Relaxed surfaces of In5Se7 (R-3)

Miller indices refer to the conventional cell with roughly a = 10.5 Å, c = 29.1 Å. A slab's termination, or an adsorbate's site, needn't be the most stable one. Unless it was free, the lattice is the bulk crystal's, which may come from another functional.

A (0001) slab (30 In and 42 Se atoms), relaxed in r2SCAN+rVV10 with the first 36 atoms held:
72
Lattice="10.4954 0 0 -5.2477 9.0893 0 0 0 32.0643" pbc="T T F"
In 0 0 11.89
In 6.671 1.271 12.302
In 3.013 2.677 12.302
In -0.689 3.944 12.307
In 6.059 5.142 12.302
In 2.177 6.521 12.307
In -1.488 7.714 12.307
Se 2.162 0.417 13.566
Se 9.054 1.663 13.566
Se 4.528 7.009 13.566
Se 5.248 3.03 13.7
Se 1.514 4.344 13.705
Se -2.243 5.607 13.705
Se 0.729 8.228 13.705
In 0 0 15.256
Se 4.519 0.861 16.808
Se 7.49 3.483 16.808
Se 3.734 4.745 16.808
Se 0 6.06 16.813
Se 0.72 2.08 16.947
Se -3.806 7.426 16.947
Se 3.086 8.672 16.947
In 6.735 1.375 18.206
In 3.071 2.569 18.206
In -0.812 3.948 18.211
In 5.937 5.145 18.206
In 2.235 6.413 18.211
In -1.423 7.818 18.211
In 0 0 18.623
Se 1.496 4.244 19.984
Se -2.321 5.671 19.984
Se 0.824 8.263 19.984
Se 5.248 3.03 20.075
Se 2.321 0.388 20.167
Se 8.999 1.816 20.167
Se 4.423 6.885 20.167
Se -0.758 3.893 7.228
Se 2.255 6.487 7.228
Se -1.498 7.799 7.228
Se 0 0 7.283
Se 6.713 1.321 7.285
Se 3.035 2.616 7.285
Se 5.995 5.153 7.285
In 1.49 4.338 8.547
In -2.236 5.629 8.547
In 0.745 8.211 8.547
In 2.269 0.441 8.574
In 8.979 1.745 8.574
In 4.495 6.904 8.574
In 5.248 3.03 8.689
Se 0.764 2.225 10.426
Se -3.702 7.315 10.426
Se 2.938 8.638 10.426
Se 4.429 0.865 10.534
Se 7.532 3.403 10.534
Se 3.783 4.821 10.534
Se 0 6.06 10.459
In 0 6.06 21.643
In 0.778 2.138 21.947
In -3.785 7.347 21.947
In 3.007 8.694 21.947
In 4.533 0.896 21.953
In 7.453 3.477 21.953
In 3.757 4.716 21.953
Se -0.729 3.973 23.22
Se 2.172 6.472 23.22
Se -1.443 7.734 23.22
Se 0 0 23.321
Se 6.754 1.302 23.323
Se 2.998 2.589 23.323
Se 5.991 5.198 23.323
In 0 6.06 25.282

A (11-23) slab (45 In and 63 Se atoms), relaxed in r2SCAN+rVV10 with the first 39 atoms held:
108
Lattice="11.3845 0 0 4.8378 17.523 0 0 0 28.0648" pbc="T T F"
In 5.47 0.314 11.616
Se 7.545 1.953 11.677
In 11.385 9.429 11.779
In 1.076 1.021 11.942
Se 15.224 16.905 11.88
Se 3.562 2.562 12.001
In 6.149 4.11 12.28
Se 8.217 5.797 12.366
Se 11.09 3.225 12.523
In 1.824 4.83 12.479
Se 4.364 6.341 12.813
Se 8.846 9.698 12.869
In 6.782 7.923 13.012
Se 11.93 7.121 13.219
In 2.85 8.643 13.388
Se 5.124 10.301 13.403
In 7.52 11.923 13.671
Se 9.613 13.532 13.676
In 14.614 12.629 13.795
Se 12.594 10.821 13.853
Se 5.692 14.144 14.083
Se 10.175 17.467 14.313
In 8.155 15.659 14.372
Se 13.156 14.756 14.49
In 15.249 16.365 14.496
Se 1.423 0.464 14.763
In 3.697 2.122 14.778
Se 6.001 3.644 14.947
In 11.149 2.842 15.154
Se 9.085 1.067 15.297
Se 2.183 4.424 15.354
Se 6.842 7.54 15.643
In 4.722 5.935 15.688
Se 9.714 4.968 15.8
In 11.783 6.655 15.886
Se 2.984 8.203 16.165
In 5.47 9.744 16.225
Se 7.545 11.383 16.286
In 6.547 1.336 16.388
Se 4.344 7.39 6.97
Se 8.114 10.581 7.339
In 5.837 9.294 7.635
Se 8.177 0.835 7.712
Se 13.494 14.821 7.739
In 12.723 12.085 7.752
Se 4.481 11.505 8.017
In 6.913 12.809 8.181
Se 9.347 4.636 8.369
Se 9.195 14.517 8.383
Se 5.524 15.119 8.471
In 11.471 16.188 8.528
Se 4.776 0.748 8.752
In 14.907 16.959 8.915
In 7.564 16.693 8.975
Se 1.011 1.317 9.192
In 7.732 2.887 9.22
In 3.192 3.04 9.377
Se 5.528 4.458 9.545
In 3.965 6.885 9.49
Se 10.449 8.246 9.554
Se 1.841 5.331 9.793
In 8.591 6.467 9.911
In 8.699 10.209 10.023
Se 6.462 8.295 10.1
Se 10.938 11.72 10.268
Se 2.676 9.069 10.64
In 4.502 11.012 10.671
Se 7.021 12.374 10.872
In 9.74 13.954 11.053
Se 11.727 15.705 11.144
Se 14.516 13.178 11.191
In 5.338 14.698 11.302
Se 7.691 16.275 11.625
Se 10.349 8.831 16.394
In 12.468 10.399 16.736
Se 3.532 11.967 16.67
In 6.222 13.543 17.039
In 13.218 14.233 17.024
Se 8.273 15.249 16.998
Se 11.122 12.645 17.247
Se 4.385 15.705 17.324
Se 3.966 1.755 17.506
In 6.87 17.411 17.576
Se 12.02 16.459 17.945
Se 11.654 1.992 18.036
In 9.373 0.548 18.089
In 9.143 4.753 18.292
Se 4.864 5.557 18.388
Se 12.385 5.859 18.458
Se 7.737 2.593 18.686
In 2.81 3.935 18.66
In 3.153 7.592 18.75
In 10.16 8.665 19.034
Se 5.225 9.342 19.017
In 3.833 11.512 19.317
Se 12.783 9.473 19.377
Se 5.981 13.078 19.739
Se 8.797 6.647 19.885
In 10.833 12.454 19.899
In 5.002 15.435 19.965
Se 9.12 10.638 20.285
Se 7.148 16.857 20.262
In 12.532 15.441 20.389
In 0.98 1.563 20.597
Se 13.432 12.867 20.637
Se 14.595 17.078 20.855
Se 10.244 14.673 21.106
Se 2.528 3.455 21.194

A (13-41) slab (75 In and 105 Se atoms), relaxed in r2SCAN+rVV10 with the first 67 atoms held:
180
Lattice="18.706 0 0 5.0244 19.5712 0 0 0 28.4001" pbc="T T F"
Se 16.412 3.462 11.686
Se 9.644 3.879 12.014
In 15.592 17.36 11.981
In 19.002 7.875 12.14
Se 1.14 1.501 12.163
Se 9.437 11.35 12.193
In 18.804 14.907 12.259
Se 12.997 1.809 12.391
Se 9.487 18.875 12.421
In 3.785 5.721 12.544
Se 12.881 9.221 12.66
In 3.404 12.86 12.743
In 7.134 3.675 12.806
Se 12.977 16.895 12.756
Se 21.377 19.155 12.79
Se 16.282 7.245 12.944
In 10.453 1.63 13.145
In 6.723 10.814 13.082
Se 16.211 14.906 13.099
Se 5.905 17.165 13.133
Se 19.683 5.268 13.229
In 10.073 8.769 13.345
Se 19.567 12.681 13.498
Se 9.394 15.185 13.468
In 18.784 19.154 13.63
Se 4.421 3.14 13.696
In 13.561 6.614 13.749
Se 12.718 12.988 13.726
Se 4.213 10.61 13.875
In 21.996 16.701 13.908
Se 7.68 0.928 13.956
In 16.839 4.606 14.026
In 0 0 14.2
Se 7.579 8.544 14.197
Se 16.151 11.028 14.203
In 6.892 14.966 14.374
Se 16.051 18.643 14.444
In 1.734 2.87 14.492
Se 19.517 8.961 14.525
Se 11.013 6.583 14.674
In 10.169 12.957 14.651
Se 19.31 16.432 14.704
In 4.947 0.417 14.771
Se 14.336 4.386 14.932
Se 4.164 6.89 14.902
In 13.658 10.802 15.055
Se 4.048 14.303 15.171
Se 17.825 2.406 15.267
Se 7.519 4.665 15.301
In 17.007 8.757 15.318
In 13.277 17.941 15.255
Se 7.449 12.326 15.456
Se 2.354 0.416 15.611
Se 10.754 2.676 15.644
In 16.596 15.896 15.594
In 20.326 6.712 15.657
Se 10.85 10.35 15.74
In 19.946 13.851 15.856
Se 14.243 0.696 15.979
Se 10.734 17.763 16.01
In 4.926 4.664 16.141
Se 14.294 8.221 16.207
Se 22.591 18.07 16.237
In 4.728 11.696 16.26
In 8.139 2.212 16.419
Se 14.086 15.692 16.386
Se 7.318 16.109 16.714
Se 3.883 1.051 6.586
Se 8.279 0.25 6.856
Se 19.925 8.347 7.316
Se 4.559 6.234 7.673
In 4.152 9.22 7.87
In 5.979 0.536 7.979
In 2.219 2.19 8.03
Se 8.305 4.258 7.984
Se 4.398 14.3 8.124
Se 18.446 2.15 8.246
Se 11.758 2 8.351
In 17.788 16.622 8.476
Se 15.259 0.011 8.702
In 13.637 18.057 8.654
In 17.896 8.586 8.89
Se 11.459 9.954 8.941
In 2.287 6.548 8.969
Se 7.816 14.285 9.125
In 6.152 4.839 9.202
Se 11.096 17.779 9.296
Se 15.294 8.396 9.415
Se 5.418 18.128 9.409
In 20.917 13.794 9.455
In 9.659 2.783 9.576
In 5.614 12.444 9.606
Se 15.017 16.047 9.579
Se 18.383 14.023 9.698
Se 18.305 6.108 9.846
In 13.179 0.737 10.017
Se 2.67 3.926 10.008
In 9.093 9.73 10.035
Se 6.52 10.021 10.038
Se 11.649 13.909 9.996
Se 5.938 2.19 10.122
In 5.77 15.735 10.126
In 21.746 18.311 10.313
Se 3.102 11.545 10.38
Se 14.726 12.084 10.383
In 18.748 3.355 10.538
In 12.103 7.857 10.454
Se 9.33 0.212 10.718
In 15.696 5.945 10.665
Se 18.379 10.165 10.925
Se 13.116 5.552 11.126
Se 9.555 7.394 11.082
Se 2.862 7.856 11.179
In 12.231 11.534 11.172
In 9.358 13.993 11.16
Se 18.049 17.811 11.218
Se 21.287 15.713 11.371
In 3.724 1.673 11.523
In 11.925 19.006 11.528
Se 6.258 5.903 11.585
In 13.808 14.391 11.575
In 15.825 10.087 11.68
Se 5.829 13.688 11.992
Se 17.877 5.912 16.508
In 8.079 9.61 16.564
In 9.832 5.309 16.814
Se 17.488 13.653 16.787
In 11.736 0.546 16.92
Se 2.46 3.96 16.933
In 19.911 17.908 16.889
Se 20.835 11.62 17.132
Se 10.738 14.072 17.145
Se 5.659 1.696 17.314
In 14.331 5.46 17.285
In 11.535 8.061 17.279
Se 14.252 12.212 17.313
Se 5.63 9.644 17.646
Se 14.147 19.416 17.593
In 8.17 13.791 17.701
In 11.71 11.779 17.923
In 5.002 16.311 17.89
Se 17.402 17.668 17.943
Se 9.01 7.671 18.04
Se 2.251 7.894 18.06
Se 17.302 9.641 18.211
In 14.699 9.853 18.322
In 2.381 1.493 18.4
Se 12.02 5.684 18.412
In 17.88 3.874 18.459
Se 5.49 5.872 18.494
Se 20.419 15.79 18.479
In 10.595 18.59 18.467
Se 5.056 13.688 18.556
In 18.464 7.362 18.696
In 14.239 16.748 18.865
Se 18.581 1.516 18.959
Se 8.545 3.492 19.101
Se 12.344 1.778 19.22
In 2.883 5.457 19.182
In 17.893 14.599 19.185
In 5.888 3.436 19.319
Se 15.613 4.735 19.309
Se 12.32 9.687 19.449
In 21.461 12.772 19.406
Se 8.284 18.885 19.435
In 6.039 11.323 19.614
Se 8.484 12.085 19.602
In 9.812 1.328 19.802
Se 11.999 17.173 20.024
Se 4.99 17.435 20.21
Se 19.139 5.476 20.327
In 17.5 18.907 20.35
Se 15.814 15.376 20.414
In 21.223 17.385 20.411
Se 3.585 3.142 20.453
In 19.949 9.997 20.593
Se 19.313 13.071 20.767
Se 3.952 11.097 21.095
Se 15.156 18.977 21.418
Se 19.511 18.423 21.861

A (12-38) slab (75 In and 105 Se atoms), relaxed in r2SCAN+rVV10 with the first 44 atoms held:
180
Lattice="15.4842 0 0 1.2564 23.8462 0 0 0 25.5069" pbc="T T F"
In 13.907 19.758 10.739
In 4.437 9.649 10.755
Se 11.119 2.039 10.856
Se 5.03 12.24 10.851
Se 14.908 1.876 12.226
In 15.31 4.557 12.246
Se 12.736 5.265 12.161
Se 8.662 12.112 12.15
Se 6.61 15.502 12.176
Se 4.597 18.91 12.166
Se 2.635 22.448 12.225
In 13.293 7.841 12.298
Se 10.724 8.709 12.322
In 11.204 11.392 12.278
In 9.13 14.734 12.343
In 5.19 21.501 12.262
In 7.119 18.091 12.357
In 2.095 1.25 12.583
Se 7.991 20.869 12.645
Se 13.988 10.626 12.749
Se 11.959 14.16 12.677
Se 4.782 0.447 12.83
Se 2.753 3.981 12.758
Se 0.628 7.304 12.753
In 8.37 7.304 12.753
In 14.645 13.357 12.924
Se 10.006 17.585 12.862
In 5.537 3.215 13.229
Se 6.016 5.898 13.185
In 3.448 6.766 13.209
In 12.807 16.953 13.245
In 10.878 20.363 13.15
In 8.867 23.72 13.164
Se 4.005 9.343 13.346
In 1.431 10.05 13.261
Se 1.833 12.732 13.281
Se 15.362 16.006 13.282
Se 13.4 19.544 13.341
Se 11.387 22.952 13.331
Se 8.078 2.496 13.357
Se 11.71 2.368 14.656
Se 5.622 12.568 14.651
In 12.304 4.958 14.752
In 4.09 18.696 14.768
Se 12.258 22.693 6.591
Se 5.533 1.013 7.099
Se 1.425 7.877 7.136
Se 14.808 11.233 7.116
Se 8.732 21.459 7.131
Se 3.501 4.486 7.151
Se 12.827 14.7 7.157
Se 10.99 18.039 7.179
In 8.068 16.331 7.3
Se 9.112 2.422 7.36
Se 5.371 15.284 7.38
In 8.034 0.128 7.544
In 11.202 20.577 7.51
In 5.959 3.503 7.609
Se 7.01 5.86 7.55
In 15.269 13.754 7.602
In 3.881 7.008 7.658
Se 9.818 8.621 7.66
In 1.765 10.378 7.7
Se 7.734 12.073 7.651
Se 2.798 12.734 7.657
Se 16.243 16.17 7.741
In 13.491 17.196 7.711
Se 14.482 19.623 7.749
Se 13.808 1.5 7.819
Se 11.872 5.148 7.754
Se 4.95 9.354 7.791
Se 3.716 18.915 7.756
In 14.477 22.724 7.834
Se 1.604 22.391 7.98
In 9.627 6.179 8.297
In 7.605 9.618 8.308
In 5.46 12.89 8.349
In 11.552 2.716 8.376
In 3.419 16.513 8.475
In 1.53 19.834 8.602
Se 0.274 4.835 9.615
Se 13.688 8.216 9.644
Se 11.605 11.634 9.616
Se 7.716 18.39 9.644
Se 5.561 21.824 9.609
Se 9.634 15.132 9.678
In 4.937 0.528 9.784
Se 2.365 1.446 9.769
In 2.802 4.089 9.807
In 0.73 7.444 9.794
In 14.097 10.815 9.766
In 12.126 14.22 9.768
In 8.077 21.025 9.755
In 15.258 0.471 9.886
In 10.302 17.723 9.937
Se 15.131 13.437 10.248
Se 11.197 20.479 10.205
Se 9.078 23.783 10.245
Se 5.709 3.29 10.286
In 6.382 6.022 10.334
Se 3.654 6.734 10.318
Se 1.674 10.113 10.372
Se 13.131 16.956 10.358
In 2.485 13.004 10.501
Se 14.327 22.482 10.51
In 8.537 2.71 10.747
In 15.953 16.423 10.705
Se 9.02 5.409 10.8
Se 6.992 8.667 10.771
In 11.822 23.296 10.793
Se 2.996 15.607 10.889
Se 16.462 19.041 11.012
Se 1.535 19.412 14.495
Se 15.001 22.847 14.618
Se 9.749 5.94 14.736
Se 7.72 9.199 14.707
In 6.175 15.158 14.714
In 8.204 11.897 14.76
In 2.044 22.031 14.802
In 14.255 1.603 15.006
Se 3.67 15.972 14.997
Se 15.067 4.495 15.135
Se 4.866 21.498 15.149
Se 13.087 7.873 15.189
In 10.359 8.585 15.173
Se 11.031 11.317 15.221
Se 1.61 1.17 15.259
Se 8.919 14.671 15.262
Se 6.8 17.975 15.302
In 1.483 14.136 15.621
In 7.695 20.731 15.57
In 4.615 0.388 15.739
In 2.643 3.792 15.741
In 0.527 7.164 15.713
In 13.939 10.519 15.7
Se 14.375 13.161 15.737
In 11.803 14.08 15.723
In 9.92 17.429 15.752
Se 8.363 23.322 15.829
Se 5.136 2.973 15.891
Se 3.052 6.392 15.863
Se 0.983 9.772 15.892
Se 12.436 16.629 15.898
Se 10.281 20.063 15.863
In 0.982 18.619 16.905
In 14.578 21.941 17.032
In 5.189 11.891 17.131
In 11.28 1.718 17.158
In 9.136 4.99 17.199
In 7.114 8.428 17.21
Se 0.909 16.063 17.527
Se 11.791 5.253 17.716
Se 2.932 13.107 17.688
In 3.52 15.73 17.673
In 14.975 4.23 17.807
Se 6.922 5.987 17.847
In 12.859 7.6 17.849
Se 4.869 9.46 17.753
Se 3.515 18.83 17.758
Se 14.281 19.539 17.751
In 4.506 21.257 17.796
Se 1.754 22.284 17.766
In 1.471 0.853 17.905
Se 13.942 1.873 17.85
Se 9.007 2.534 17.856
In 10.782 11.104 17.898
Se 9.731 8.748 17.957
In 8.707 14.48 17.963
In 6.795 17.877 17.996
Se 7.629 12.185 18.147
Se 12.626 23.17 18.127
In 9.929 22.123 18.207
Se 7.007 20.415 18.328
Se 5.17 23.754 18.35
Se 1.932 3.375 18.391
Se 15.315 6.73 18.371
Se 13.24 10.121 18.356
Se 11.207 13.595 18.408
Se 9.265 16.994 18.376
Se 5.739 15.761 18.916

A (11-26) slab (60 In and 84 Se atoms), relaxed in r2SCAN+rVV10 with the first 72 atoms held:
144
Lattice="15.4842 0 0 -7.1139 16.7287 0 0 0 30.7878" pbc="T T F"
Se 9.749 5.177 11.802
Se -0.379 3.553 11.982
In -2.677 16.321 11.992
Se 7.794 8.414 12.29
In 2.507 2.977 12.406
Se 5.03 2.139 12.473
In 10.465 7.743 12.549
Se -2.332 6.912 12.675
In 8.196 11.063 12.709
Se 5.622 11.775 12.729
In 0.497 6.295 12.919
Se 3.017 5.511 12.97
Se -4.361 10.417 13.129
In 6.179 14.303 13.249
Se 3.61 15.158 13.402
Se 0.965 8.859 13.5
In -1.577 9.59 13.481
In 1.256 13.704 13.619
Se 8.999 13.704 13.619
Se 8.662 1.819 13.738
In 11.204 1.088 13.757
Se -1.098 12.25 13.836
In -3.666 13.104 13.99
Se 13.988 0.261 14.109
In 9.13 4.384 14.319
Se 6.61 5.168 14.269
Se -3.109 15.632 14.509
In -5.683 16.344 14.53
Se 11.959 3.766 14.564
In -0.839 2.936 14.689
In 7.119 7.701 14.832
Se 4.597 8.539 14.766
Se 1.833 2.264 14.948
In 5.19 11.087 15.246
Se 10.006 7.126 15.257
Se -0.122 5.501 15.437
Se 2.635 12.029 15.351
In -2.677 6.444 15.542
Se 7.991 10.405 15.531
Se 0.68 15.266 15.839
Se -2.084 8.991 16.022
In 10.878 9.829 15.955
In 3.352 14.595 16.098
Se 6.038 13.764 16.224
In 8.196 1.186 16.258
Se 5.622 1.898 16.279
Se -4.097 12.363 16.519
In 8.867 13.147 16.468
Se 11.123 0.54 16.679
In 6.179 4.426 16.798
Se 3.61 5.281 16.952
Se -6.149 15.711 17.05
In 6.793 16.442 17.031
In 1.256 3.827 17.169
Se 8.999 3.827 17.169
In 4.09 7.94 17.307
Se 1.548 8.671 17.288
Se 14.387 2.373 17.386
In 11.818 3.227 17.539
Se 6.874 7.113 17.658
Se -0.504 12.019 17.818
In 2.016 11.235 17.869
Se 12.375 5.755 18.058
In 9.801 6.467 18.079
Se 4.845 10.618 18.113
In 7.532 9.787 18.239
Se -2.517 15.391 18.315
In 0.005 14.553 18.382
Se 10.203 9.116 18.498
In 5.19 1.21 18.796
Se 2.892 13.977 18.806
Se 8.248 12.353 18.986
Se -1.419 8.018 6.879
Se -3.846 11.619 7.545
In -1.748 10.236 7.887
Se -5.488 15.158 8.106
Se -0.642 13.999 8.237
In -3.219 14.011 8.403
Se 4.619 0.997 8.549
Se -0.452 1.605 8.588
Se 12.743 4.703 9.03
In 2.039 0.936 9.06
In -2.114 7.213 9.287
In -0.25 16.356 9.29
Se 8.181 1.765 9.413
In -0.146 4.178 9.413
Se 2.45 3.79 9.547
Se 5.808 5.31 9.566
In 8.202 6.9 9.683
Se 11.062 8.353 9.861
Se 3.633 8.707 9.979
In 5.897 2.811 10.067
Se 0.324 6.784 10.191
Se 8.674 11.715 10.152
In -4.291 10.969 10.296
Se -1.053 10.337 10.399
In 3.538 6.189 10.493
In 9.181 14.292 10.624
Se 6.659 15.045 10.681
In -0.661 12.944 11.002
In 14.271 0.886 11.126
Se -3.435 13.596 11.054
Se 11.748 1.682 11.207
In 1.684 9.802 11.189
Se 1.953 12.439 11.286
Se 1.646 0.235 11.639
In 12.241 4.266 11.675
Se -0.139 15.491 11.837
Se 2.652 2.039 18.951
Se 7.981 0.567 19.148
In 5.756 13.264 19.113
Se 0.559 5.091 19.502
In 0.829 7.728 19.599
Se 6.249 15.848 19.581
Se 5.948 3.934 19.734
In 3.726 16.644 19.662
In 3.174 4.586 19.785
Se 11.338 2.485 20.106
In 8.816 3.238 20.164
In -1.025 11.341 20.295
Se 3.566 7.193 20.388
In 6.804 6.561 20.492
Se 9.323 5.815 20.636
Se 2.188 10.746 20.597
In -3.385 14.719 20.721
Se -1.121 8.823 20.809
Se 6.935 9.177 20.927
In 9.795 10.63 21.105
Se -3.295 12.221 21.222
Se 0.063 13.74 21.241
In 2.659 13.352 21.375
Se -5.668 15.765 21.375
In 2.763 1.174 21.497
In 4.627 10.317 21.501
In 0.474 16.594 21.728
Se 5.254 12.827 21.757
Se 2.965 15.925 22.2
Se -2.106 16.533 22.239
In 5.732 3.519 22.385
Se 3.155 3.531 22.551
Se 8.001 2.372 22.682
In 4.26 7.294 22.901
Se 6.359 5.911 23.242
Se 3.932 9.513 23.909

A (4-1-32) slab (75 In and 105 Se atoms), relaxed in r2SCAN+rVV10 with the first 78 atoms held:
180
Lattice="11.3845 0 0 -7.9668 32.5194 0 0 0 29.3073" pbc="T T F"
Se 3.379 8.568 11.846
Se 5.338 5.101 12.137
In 1.709 14.566 12.17
Se -1.92 24.031 12.204
Se -2.275 30.826 12.17
In -2.893 16.503 12.367
Se -0.145 27.517 12.428
In 8.371 9.33 12.452
Se 0.038 20.564 12.495
Se 7.545 1.816 12.573
In -1.141 12.87 12.748
In -0.973 6.008 12.788
Se 2.254 17.216 12.79
Se 1.995 24.079 12.89
Se 1.646 30.969 12.891
In 1.076 2.661 13.047
In 1.311 9.698 13.102
Se 4.247 13.983 13.13
Se 3.892 20.631 13.195
Se 3.713 27.614 13.265
In 3.318 6.419 13.377
In -4.738 31.69 13.447
Se 6.252 10.495 13.558
Se 6.073 17.478 13.629
Se -5.667 24.126 13.694
In -2.731 28.411 13.722
In 5.47 2.929 13.777
Se 8.318 7.139 13.932
Se -3.415 14.03 13.934
Se -3.674 20.893 14.034
In -0.447 32.101 14.035
In -0.279 25.239 14.075
Se 10.386 3.774 14.251
Se -1.458 17.545 14.329
Se -1.276 10.592 14.396
In 1.593 28.778 14.372
In 1.473 21.606 14.457
Se 0.5 14.078 14.62
Se 1.209 0.488 14.687
Se 0.854 7.283 14.654
In -3.129 23.543 14.654
Se 2.984 3.974 14.911
In 3.533 18.307 14.935
In 3.653 25.48 14.851
Se -4.8 29.541 14.978
Se 2.707 10.792 15.056
In 5.406 21.847 15.232
In 5.573 14.985 15.272
Se -2.583 26.192 15.273
Se 5.124 0.536 15.373
Se 4.775 7.427 15.375
In 7.623 11.637 15.53
In -3.527 18.674 15.586
Se -0.591 22.96 15.613
Se 6.842 4.071 15.749
Se -0.946 29.607 15.678
In -1.609 8.147 15.931
In -1.52 15.395 15.86
Se 1.414 19.472 16.042
Se 1.235 26.455 16.113
Se 8.846 0.583 16.178
In 0.398 4.868 16.205
In 0.633 11.905 16.261
Se 3.481 16.116 16.416
Se 3.132 23.007 16.417
In 2.682 8.558 16.519
Se 2.872 29.87 16.517
In 2.85 1.696 16.559
Se 5.548 12.75 16.734
Se -6.296 26.522 16.813
In 4.722 5.236 16.855
Se 5.271 19.569 16.88
In -3.365 30.583 16.94
In 0 0 17.137
Se -3.983 16.26 17.137
Se -4.338 23.055 17.104
Se 7.756 9.465 17.17
Se 9.714 5.998 17.461
Se 6.366 18.954 7.126
Se -2.584 15.605 7.31
Se 8.97 9.689 7.547
Se 0.238 12.677 7.848
Se 0.799 8.254 8.095
Se 2.1 2.276 8.252
Se 4.092 5.877 8.446
In -3.932 17.254 8.709
Se 5.868 2.755 8.846
In 4.959 20.19 8.832
In -1.615 13.992 8.976
Se -2.105 28.041 9.004
Se -0.238 31.533 8.975
In 9.48 7.638 9.078
In 7.01 10.386 9.088
In -0.104 10.554 9.186
Se 9.111 5.075 9.251
Se 1.971 28.286 9.302
In 0.055 3.638 9.443
Se 2.787 21.618 9.511
Se 4.897 11.682 9.559
In 6.471 5.395 9.7
In 2.407 7.289 9.831
Se 3.66 18.067 9.758
Se 4.6 25.134 9.825
In 3.68 3.704 10.046
In 1.756 0.553 10.148
In 6.833 0.901 10.306
Se 7.019 8.123 10.426
Se -4.923 21.76 10.361
Se 6.596 15.381 10.499
In -3.774 29.32 10.478
Se -2.842 12.028 10.696
Se -2.768 18.593 10.721
In 0.537 29.821 10.75
In 0.304 22.87 10.758
In 3.019 26.712 10.948
In -2.174 26.344 10.959
Se -5.996 30.64 10.984
Se 10.92 1.561 11.107
Se -0.848 15.183 11.216
Se -0.734 8.639 11.265
In 2.184 19.636 11.282
Se 1.438 5.138 11.353
In 4.337 23.094 11.37
Se 1.065 11.794 11.495
In 4.54 16.412 11.671
In 6.036 12.518 11.752
Se 3.418 1.678 11.977
In -4.769 19.755 11.981
Se -4.383 27.255 12.014
Se -1.709 12.889 17.33
Se -1.875 19.831 17.293
In -1.489 27.33 17.326
In 7.057 2.048 17.556
In 0.587 30.674 17.637
Se 0.644 2.772 17.812
In 0.789 23.991 17.938
Se 2.443 5.927 18.043
Se 0.271 9.428 17.954
In 2.942 27.45 18.025
Se -5.41 31.903 18.091
Se 2.173 13.005 18.201
Se -0.262 16.445 18.323
In -4.084 20.741 18.348
In 2.108 20.373 18.359
In 4.823 24.216 18.549
Se 4.551 2.538 18.611
In 4.59 17.265 18.557
Se -3.49 28.493 18.586
In -2.484 17.766 18.829
Se -1.469 31.705 18.808
Se 6.075 6.443 18.881
Se -1.335 25.326 18.946
In 6.26 13.665 19.001
In -0.047 14.013 19.159
In -1.972 10.862 19.261
In -0.698 7.277 19.477
Se 0.526 21.951 19.482
Se 1.467 29.019 19.549
In 6.622 9.171 19.607
Se 8.197 2.884 19.748
Se 2.34 25.467 19.797
In 1.654 10.928 19.864
Se 3.156 18.8 20.006
In 1.813 4.012 20.121
Se 3.983 9.491 20.057
In 6.083 4.18 20.219
In 3.613 6.928 20.229
In 3.324 0.574 20.332
Se 5.364 15.552 20.333
Se -4.153 19.044 20.303
Se 7.225 11.811 20.462
In 0.168 26.896 20.475
In -2.326 29.831 20.598
Se 9.001 8.69 20.861
Se -0.391 12.29 21.056
Se 0.91 6.312 21.212
Se 1.471 1.889 21.46
Se 4.124 4.877 21.761
Se -3.674 31.48 21.997
Se -1.24 28.132 22.182

A (11-20) slab (45 In and 63 Se atoms), relaxed in r2SCAN+rVV10 with the first 36 atoms held:
108
Lattice="11.3845 0 0 1.7089 15.3896 0 0 0 29.477" pbc="T T F"
Se 2.183 5.409 12.418
Se 8.217 2.123 12.496
In 12.017 11.551 12.504
Se 7.756 8.947 12.577
In 5.573 14.785 12.562
Se 11.671 8.771 13.242
Se 5.548 12.198 13.225
In 1.824 2.648 13.315
Se 6.001 5.387 13.297
In 9.864 14.984 13.251
In 11.149 5.925 13.927
Se 9.531 12.174 13.914
Se 1.772 0.097 14.009
In 6.149 2.786 14.049
Se 4.008 8.556 14.019
Se 5.692 0 14.738
Se 11.09 3.393 14.738
In 3.697 5.903 14.738
In 6.547 7.695 14.738
In 9.396 9.486 14.738
Se 2.004 11.996 14.738
In 6.945 12.604 15.428
Se 9.085 6.833 15.458
Se 11.322 15.293 15.468
Se 3.562 3.215 15.563
In 1.945 9.464 15.55
In 3.229 0.406 16.226
Se 1.423 6.618 16.235
Se 7.092 10.003 16.18
In 11.269 12.741 16.162
Se 7.545 3.192 16.252
In 7.52 0.605 16.915
Se 5.338 6.442 16.9
In 1.076 3.838 16.973
Se 4.876 13.267 16.981
Se 10.911 9.98 17.059
Se 8.487 8.495 6.669
Se 2.368 9.202 6.848
In 5.41 3.742 7.003
Se 1.512 1.247 7.317
Se 8.441 13.031 7.276
Se 10.404 4.424 7.634
In 10.079 6.877 7.692
Se 12.335 13.033 7.76
In 8.329 10.561 8.172
Se 8.908 0.831 8.45
Se 5.312 1.089 8.441
In 2.997 7.243 8.35
Se 2.931 4.617 8.676
In 1.408 10.675 8.742
In 0.013 0.005 8.951
In 6.502 13.705 8.973
In 10.202 13.729 9.245
Se 6.855 4.527 9.413
In 2.902 1.602 9.47
Se 11.939 7.378 9.574
Se 6.189 11.021 9.57
In 11.62 4.641 9.953
Se 10.23 10.538 10.022
In 7.225 2.054 10.059
Se 4.758 7.635 10.22
Se 4.258 14.378 10.228
In 4.679 4.984 10.836
Se 0.6 2.215 10.919
Se 2.693 10.778 10.986
Se 8.098 14.114 11.11
In 9.929 8.08 11.325
Se 11.782 14.038 11.481
Se 9.647 5.493 11.709
In 2.689 8.201 11.764
In 7.614 11.525 11.793
Se 4.243 2.31 11.925
Se 8.85 13.08 17.552
In 5.48 3.865 17.684
In 10.404 7.189 17.713
Se 3.447 9.897 17.768
Se 1.312 1.351 17.996
In 3.165 7.31 18.152
Se 4.995 1.276 18.367
Se 10.4 4.611 18.491
In 8.414 10.406 18.641
Se 12.493 13.174 18.558
Se 8.836 1.011 19.249
Se 8.335 7.755 19.257
In 5.868 13.335 19.418
Se 2.863 4.852 19.455
In 1.473 10.749 19.524
Se 6.904 4.369 19.907
Se 1.154 8.011 19.902
In 10.192 13.787 20.007
Se 6.238 10.863 20.064
In 2.892 1.66 20.232
In 6.592 1.684 20.504
In 13.081 15.385 20.525
In 11.685 4.714 20.735
Se 10.162 10.772 20.801
Se 7.781 14.301 21.036
Se 4.186 14.559 21.027
In 10.097 8.146 21.127
In 4.764 4.829 21.305
Se 0.759 2.356 21.717
In 3.014 8.513 21.784
Se 2.689 10.966 21.843
Se 4.653 2.359 22.201
Se 11.582 14.142 22.16
In 7.684 11.648 22.474
Se 10.725 6.188 22.629
Se 4.607 6.895 22.808
